Relaxed structures: Pm-3m SrZrO3(100) on P41212 TeO2(101)

5 cells of SrZrO3(100) on 2 of TeO2(101), with [02-1] along [10-1]; the film is strained by +3.2% and −3.0% in the plane and +0.2% along its normal. The learned potential PET-MAD placed the film on the substrate, for up to three pairs of terminations. DFT then relaxed up to 6 Å on each side of the interface, with the rest of the substrate held and the rest of the film rigid, and the same atoms of each slab alone.

The strained slab of Pm-3m SrZrO3(100) alone (75 O, 25 Sr and 25 Zr atoms), relaxed in r2SCAN+rVV10:
125
Lattice="0 8.9761 0 -9.5518 0 0 0 0 33.6" pbc="T T F"
O -0.69 1.777 7.261
O -6.444 3.582 7.282
Zr -1.629 3.478 7.833
O -2.571 5.325 7.794
Zr -3.564 7.159 7.835
Zr -9.348 0.061 7.872
Zr -5.542 1.865 7.874
Zr -7.371 5.29 7.878
O -5.464 6.257 7.947
O -1.685 8.073 7.872
O -4.584 0.003 7.981
O -3.579 2.659 7.966
O -8.36 7.162 8.025
O -7.426 0.908 8.136
O -9.284 4.438 8.112
Sr -4.437 4.517 9.646
Sr -0.733 6.279 9.62
Sr -2.74 0.839 9.702
Sr -6.438 8.034 9.675
O -0.106 0.314 9.795
O -5.611 2.215 9.809
O -1.595 3.235 9.794
O -7.097 5.021 9.802
O -3.453 7.073 9.782
Sr -8.362 2.674 9.903
O -8.382 7.162 11.475
O -4.571 8.941 11.562
O -7.328 0.711 11.819
O -9.428 4.661 11.818
O -2.775 5.277 11.774
Zr -7.418 5.364 11.85
Zr -9.322 8.959 11.849
Zr -5.519 1.781 11.856
O -3.54 2.548 11.942
Zr -1.661 3.547 11.864
Zr -3.598 7.154 11.862
O -0.43 1.91 12.049
O -5.531 6.279 11.957
O -1.7 8.092 11.984
O -6.704 3.454 12.071
Sr -2.633 0.877 13.91
O -5.498 1.774 13.91
Sr -8.364 2.672 13.91
O -1.678 3.569 13.91
Sr -4.543 4.467 13.91
O -7.409 5.364 13.91
Sr -0.722 6.262 13.91
O -3.588 7.16 13.91
Sr -6.454 8.057 13.91
O -9.319 8.955 13.91
O -7.409 0.877 15.985
Zr -5.498 1.774 15.985
O -0.722 1.774 15.985
O -3.588 2.672 15.985
O -6.454 3.569 15.985
Zr -1.678 3.569 15.985
O -9.319 4.467 15.985
Zr -7.409 5.364 15.985
O -2.633 5.364 15.985
O -5.498 6.262 15.985
O -8.364 7.16 15.985
Zr -3.588 7.16 15.985
O -1.678 8.057 15.985
Zr -9.319 8.955 15.985
O -4.543 8.955 15.985
Sr -2.633 0.877 18.06
O -5.498 1.774 18.06
Sr -8.364 2.672 18.06
O -1.678 3.569 18.06
Sr -4.543 4.467 18.06
O -7.409 5.364 18.06
Sr -0.722 6.262 18.06
O -3.588 7.16 18.06
Sr -6.454 8.057 18.06
O -9.319 8.955 18.06
O -7.409 0.877 20.135
Zr -5.498 1.774 20.135
O -0.722 1.774 20.135
O -3.588 2.672 20.135
O -6.454 3.569 20.135
Zr -1.678 3.569 20.135
O -9.319 4.467 20.135
Zr -7.409 5.364 20.135
O -2.633 5.364 20.135
O -5.498 6.262 20.135
O -8.364 7.16 20.135
Zr -3.588 7.16 20.135
O -1.678 8.057 20.135
Zr -9.319 8.955 20.135
O -4.543 8.955 20.135
Sr -2.402 0.882 22.151
O -5.653 1.736 22.195
Sr -8.133 2.677 22.151
O -1.832 3.532 22.195
Sr -4.312 4.473 22.151
O -7.563 5.327 22.195
Sr -0.492 6.268 22.151
O -3.742 7.122 22.195
Sr -6.223 8.063 22.151
O -9.473 8.917 22.195
O -7.481 0.876 24.249
O -0.887 1.703 24.228
O -3.66 2.671 24.249
O -6.618 3.498 24.228
O -9.392 4.466 24.249
O -2.797 5.293 24.228
O -5.571 6.262 24.249
O -8.528 7.088 24.228
O -1.75 8.057 24.249
O -4.708 8.884 24.228
Zr -5.465 1.787 24.298
Zr -1.645 3.582 24.298
Zr -7.376 5.378 24.298
Zr -3.555 7.173 24.298
Zr -9.286 8.968 24.298
Sr -2.351 0.92 26.09
Sr -8.082 2.716 26.09
Sr -4.261 4.511 26.09
Sr -0.44 6.306 26.09
Sr -6.171 8.101 26.09
O -5.774 1.68 26.328
O -1.953 3.476 26.328
O -7.684 5.271 26.328
O -3.863 7.066 26.328
O -0.043 8.861 26.328

The interface (155 O, 25 Sr, 40 Te and 25 Zr atoms), relaxed in r2SCAN+rVV10:
245
Lattice="0 8.9761 0 -9.5518 0 0 0 0 53.76" pbc="T T F"
O -5.684 0.232 6.991
O -0.908 0.232 6.991
Te -4.819 7.467 7.092
Te -0.043 7.467 7.092
O -8.831 5.413 7.234
O -4.055 5.413 7.234
O -5.524 2.971 7.491
O -0.748 2.971 7.491
Te -6.876 1.696 7.821
Te -2.1 1.696 7.821
O -6.179 6.709 8.171
O -1.404 6.709 8.171
O -8.517 8.15 8.579
O -3.741 8.15 8.579
Te -9.382 4.393 8.716
Te -4.606 4.393 8.716
O -7.988 3.124 8.971
O -3.212 3.124 8.971
O -6.44 1.051 9.559
O -1.664 1.051 9.559
O -7.931 5.573 9.863
O -3.155 5.573 9.863
Te -7.28 7.318 9.853
Te -2.504 7.318 9.853
Te -4.866 1.395 11.002
Te -0.091 1.395 11.002
O -5.422 3.183 11.214
O -0.646 3.183 11.214
O -8.893 7.744 11.164
O -4.117 7.744 11.164
O -5.924 5.796 11.722
O -1.148 5.796 11.722
Te -7.055 4.29 12.024
Te -2.279 4.29 12.024
O -6.008 0.507 12.227
O -1.233 0.507 12.227
O -8.396 1.86 12.647
O -3.62 1.86 12.647
Te -9.443 7.053 12.85
Te -4.667 7.053 12.85
O -8.319 5.567 13.137
O -3.543 5.567 13.137
O -6.507 3.693 13.726
O -1.731 3.693 13.726
O -7.82 8.14 13.66
O -3.044 8.14 13.66
Te -7.273 0.957 13.861
Te -2.497 0.957 13.861
Te -4.885 3.952 15.057
Te -0.109 3.952 15.057
O -8.895 1.215 15.192
O -4.119 1.215 15.192
O -5.432 5.744 15.257
O -0.656 5.744 15.257
O -5.931 8.317 15.78
O -1.155 8.317 15.78
Te -7.055 6.831 16.067
Te -2.279 6.831 16.067
O -6.008 3.049 16.271
O -1.233 3.049 16.271
O -8.396 4.401 16.69
O -3.62 4.401 16.69
Te -9.443 0.618 16.894
Te -4.667 0.618 16.894
O -8.319 8.109 17.181
O -3.543 8.109 17.181
O -7.82 1.705 17.704
O -3.044 1.705 17.704
O -6.507 6.234 17.769
O -1.731 6.234 17.769
Te -7.273 3.498 17.905
Te -2.497 3.498 17.905
Te -4.885 6.493 19.1
Te -0.109 6.493 19.1
O -8.895 3.756 19.235
O -4.119 3.756 19.235
O -5.432 8.285 19.301
O -0.656 8.285 19.301
O -5.931 1.882 19.824
O -1.155 1.882 19.824
Te -7.055 0.396 20.111
Te -2.279 0.396 20.111
O -6.008 5.59 20.314
O -1.233 5.59 20.314
O -8.396 6.942 20.734
O -3.62 6.942 20.734
Te -4.646 3.15 20.952
Te -9.443 3.154 20.95
O -8.312 1.662 21.231
O -3.544 1.649 21.259
O -1.683 8.68 21.746
O -7.824 4.243 21.768
O -3.062 4.251 21.763
O -6.442 8.78 21.826
Te -2.487 6.043 21.941
Te -7.278 6.028 21.963
Te -0.15 0.06 23.1
O -0.815 1.817 23.178
Te -5.035 0.026 23.307
O -4.099 6.358 23.327
O -8.823 6.307 23.429
O -5.552 1.83 23.58
O -1.069 4.333 23.862
O -5.892 4.45 23.948
O -1.377 8.069 24.144
Te -2.295 2.894 24.289
Te -7.063 2.989 24.395
O -6.167 8.073 24.418
O -8.585 0.765 24.838
Te -0.049 5.644 25.017
Te -4.669 5.702 24.996
O -3.73 0.438 25.386
O -3.463 4.302 25.364
O -8.237 4.459 25.537
O -1.557 2.336 25.859
O -2.984 6.806 26.01
O -6.498 2.531 26.11
Te -2.209 8.531 26.064
Te -7.636 8.955 26.247
O -8.529 7.294 26.262
Sr -4.871 1.174 27.599
O -8.643 0.762 27.695
Sr -7.476 4.108 27.99
O -2.735 8.719 28.004
O -0.72 4.959 28.126
Sr -1.432 2.323 28.224
O -3.837 3.194 28.245
Sr -3.304 5.588 28.19
O -5.878 5.97 28.157
Sr -9.323 7.4 28.584
O -6.356 2.216 29.538
O -9.119 2.99 29.784
O -7.328 8.32 29.904
Zr -6.174 6.562 30.015
O -0.61 0.409 30.115
Zr -8.113 1.222 30.051
O -8.166 5.691 30.097
O -3.757 1.106 30.196
Zr -4.426 3.05 30.164
Zr -0.553 4.782 30.156
O -1.492 6.657 30.228
Zr -2.541 8.471 30.178
O -4.232 7.266 30.273
O -2.417 3.874 30.488
O -5.393 4.743 30.711
O -7.969 1.292 32.068
O -4.324 2.78 32.243
O -0.269 4.795 32.216
Sr -3.452 5.728 32.163
O -6.395 6.792 32.21
Sr -8.911 7.429 32.219
O -2.516 8.563 32.205
Sr -5.209 0.301 32.305
Sr -1.655 2.141 32.28
Sr -7.25 4.036 32.269
O -0.499 0.346 34.263
Zr -8.141 1.244 34.263
O -3.365 1.244 34.263
O -6.23 2.141 34.263
O -9.096 3.039 34.263
Zr -4.32 3.039 34.263
O -2.409 3.937 34.263
O -5.275 4.834 34.263
Zr -0.499 4.834 34.263
O -8.141 5.732 34.263
Zr -6.23 6.629 34.263
O -1.454 6.629 34.263
O -4.32 7.527 34.263
O -7.185 8.425 34.263
Zr -2.409 8.425 34.263
Sr -5.275 0.346 36.338
O -8.141 1.244 36.338
Sr -1.454 2.141 36.338
O -4.32 3.039 36.338
Sr -7.185 3.937 36.338
O -0.499 4.834 36.338
Sr -3.365 5.732 36.338
O -6.23 6.629 36.338
Sr -9.096 7.527 36.338
O -2.409 8.425 36.338
O -0.499 0.346 38.413
Zr -8.141 1.244 38.413
O -3.365 1.244 38.413
O -6.23 2.141 38.413
O -9.096 3.039 38.413
Zr -4.32 3.039 38.413
O -2.409 3.937 38.413
O -5.275 4.834 38.413
Zr -0.499 4.834 38.413
O -8.141 5.732 38.413
Zr -6.23 6.629 38.413
O -1.454 6.629 38.413
O -4.32 7.527 38.413
O -7.185 8.425 38.413
Zr -2.409 8.425 38.413
Sr -5.275 0.346 40.488
O -8.141 1.244 40.488
Sr -1.454 2.141 40.488
O -4.32 3.039 40.488
Sr -7.185 3.937 40.488
O -0.499 4.834 40.488
Sr -3.365 5.732 40.488
O -6.23 6.629 40.488
Sr -9.096 7.527 40.488
O -2.409 8.425 40.488
O -0.494 0.349 42.493
Zr -8.143 1.244 42.534
O -6.225 2.144 42.493
Zr -4.322 3.04 42.534
O -2.405 3.939 42.493
Zr -0.502 4.835 42.534
O -8.136 5.734 42.493
Zr -6.233 6.63 42.534
O -4.315 7.53 42.493
Zr -2.412 8.425 42.534
O -3.345 1.254 42.594
O -9.076 3.049 42.594
O -5.255 4.845 42.594
O -1.435 6.64 42.594
O -7.166 8.435 42.594
O -8.134 1.24 44.626
O -4.313 3.035 44.626
O -0.492 4.83 44.626
O -6.223 6.626 44.626
O -2.403 8.421 44.626
Sr -5.293 0.348 44.73
Sr -1.472 2.143 44.73
Sr -7.203 3.938 44.73
Sr -3.382 5.733 44.73
Sr -9.113 7.529 44.73
O -0.498 0.348 46.435
O -6.229 2.143 46.435
O -2.408 3.938 46.435
O -8.139 5.733 46.435
O -4.319 7.529 46.435
Zr -8.15 1.242 46.584
Zr -4.329 3.037 46.584
Zr -0.508 4.832 46.584
Zr -6.239 6.627 46.584
Zr -2.419 8.422 46.584
O -3.359 1.247 46.756
O -9.09 3.042 46.756
O -5.269 4.838 46.756
O -1.449 6.633 46.756
O -7.18 8.428 46.756

The strained slab of Pm-3m SrZrO3(100) alone (75 O, 25 Sr and 25 Zr atoms), relaxed in r2SCAN+rVV10:
125
Lattice="0 8.9761 0 -9.5518 0 0 0 0 32" pbc="T T F"
O -8.67 1.436 6.718
O -3.997 3.073 6.742
O -0.439 4.525 6.712
O -6.128 5.955 6.671
O -2.149 8.8 6.693
Sr -7.583 3.968 6.819
Sr -1.521 2.24 6.858
Sr -3.636 5.631 6.886
Sr -9.336 7.825 6.949
Sr -5.083 0.6 6.985
O -7.087 8.524 8.19
O -4.395 7.64 8.323
O -6.295 2.336 8.442
O -1.748 6.515 8.458
Zr -6.261 6.653 8.565
Zr -8.143 1.293 8.674
Zr -0.545 4.86 8.715
O -8.258 5.924 8.658
Zr -2.468 8.428 8.675
Zr -4.315 3.113 8.762
O -3.544 1.189 8.904
O -0.454 0.227 9.003
O -2.304 3.729 9.003
O -4.958 5.029 9.021
O -8.997 3.119 9.095
O -6.359 6.805 10.715
O -7.884 1.122 10.764
Sr -1.413 2.11 10.765
O -4.584 2.916 10.818
Sr -7.094 3.876 10.838
O -0.568 5.109 10.801
Sr -3.242 5.745 10.849
O -2.562 8.268 10.769
Sr -5.247 0.352 10.922
Sr -8.979 7.494 10.891
O -0.506 0.349 12.838
Zr -8.148 1.247 12.838
O -3.372 1.247 12.838
O -6.237 2.144 12.838
O -9.103 3.042 12.838
Zr -4.327 3.042 12.838
O -2.417 3.939 12.838
O -5.282 4.837 12.838
Zr -0.506 4.837 12.838
O -8.148 5.735 12.838
Zr -6.237 6.632 12.838
O -1.462 6.632 12.838
O -4.327 7.53 12.838
O -7.193 8.428 12.838
Zr -2.417 8.428 12.838
Sr -5.282 0.349 14.913
O -8.148 1.247 14.913
Sr -1.462 2.144 14.913
O -4.327 3.042 14.913
Sr -7.193 3.939 14.913
O -0.506 4.837 14.913
Sr -3.372 5.735 14.913
O -6.237 6.632 14.913
Sr -9.103 7.53 14.913
O -2.417 8.428 14.913
O -0.506 0.349 16.988
Zr -8.148 1.247 16.988
O -3.372 1.247 16.988
O -6.237 2.144 16.988
O -9.103 3.042 16.988
Zr -4.327 3.042 16.988
O -2.417 3.939 16.988
O -5.282 4.837 16.988
Zr -0.506 4.837 16.988
O -8.148 5.735 16.988
Zr -6.237 6.632 16.988
O -1.462 6.632 16.988
O -4.327 7.53 16.988
O -7.193 8.428 16.988
Zr -2.417 8.428 16.988
Sr -5.282 0.349 19.063
O -8.148 1.247 19.063
Sr -1.462 2.144 19.063
O -4.327 3.042 19.063
Sr -7.193 3.939 19.063
O -0.506 4.837 19.063
Sr -3.372 5.735 19.063
O -6.237 6.632 19.063
Sr -9.103 7.53 19.063
O -2.417 8.428 19.063
O -0.501 0.352 21.067
Zr -8.15 1.247 21.109
O -6.232 2.147 21.067
Zr -4.33 3.043 21.109
O -2.412 3.942 21.067
Zr -0.509 4.838 21.109
O -8.143 5.737 21.067
Zr -6.24 6.633 21.109
O -4.322 7.533 21.067
Zr -2.419 8.428 21.109
O -3.352 1.257 21.168
O -9.083 3.052 21.168
O -5.263 4.848 21.168
O -1.442 6.643 21.168
O -7.173 8.438 21.168
O -8.141 1.243 23.201
O -4.32 3.038 23.201
O -0.499 4.833 23.201
O -6.231 6.629 23.201
O -2.41 8.424 23.201
Sr -5.3 0.351 23.304
Sr -1.479 2.146 23.304
Sr -7.21 3.941 23.304
Sr -3.389 5.736 23.304
Sr -9.12 7.532 23.304
O -0.505 0.351 25.009
O -6.236 2.146 25.009
O -2.416 3.941 25.009
O -8.147 5.736 25.009
O -4.326 7.532 25.009
Zr -8.157 1.245 25.159
Zr -4.336 3.04 25.159
Zr -0.516 4.835 25.159
Zr -6.247 6.63 25.159
Zr -2.426 8.425 25.159
O -3.366 1.25 25.331
O -9.097 3.045 25.331
O -5.277 4.841 25.331
O -1.456 6.636 25.331
O -7.187 8.431 25.331
